Relaxed crystal structures

SrCaHf7O16 (R3), relaxed in r2SCAN:
{"group": "R3", "cell": {"a": 6.351, "c": 26.528}, "sites": [["Ca", "3a", 0, 0, 0.3335], ["Sr", "3a", 0, 0, 0.6663], ["Hf", "3a", 0, 0, 0], ["Hf", "9b", 0.0031, 0.3715, 0.8852], ["Hf", "9b", 0.9992, 0.6288, 0.1147], ["O", "3a", 0, 0, 0.237], ["O", "3a", 0, 0, 0.4275], ["O", "3a", 0, 0, 0.7631], ["O", "3a", 0, 0, 0.5712], ["O", "9b", 0.0134, 0.2871, 0.9585], ["O", "9b", 1.0007, 0.7208, 0.0416], ["O", "9b", 0.0135, 0.2875, 0.1364], ["O", "9b", 0.9872, 0.7135, 0.8636]]}
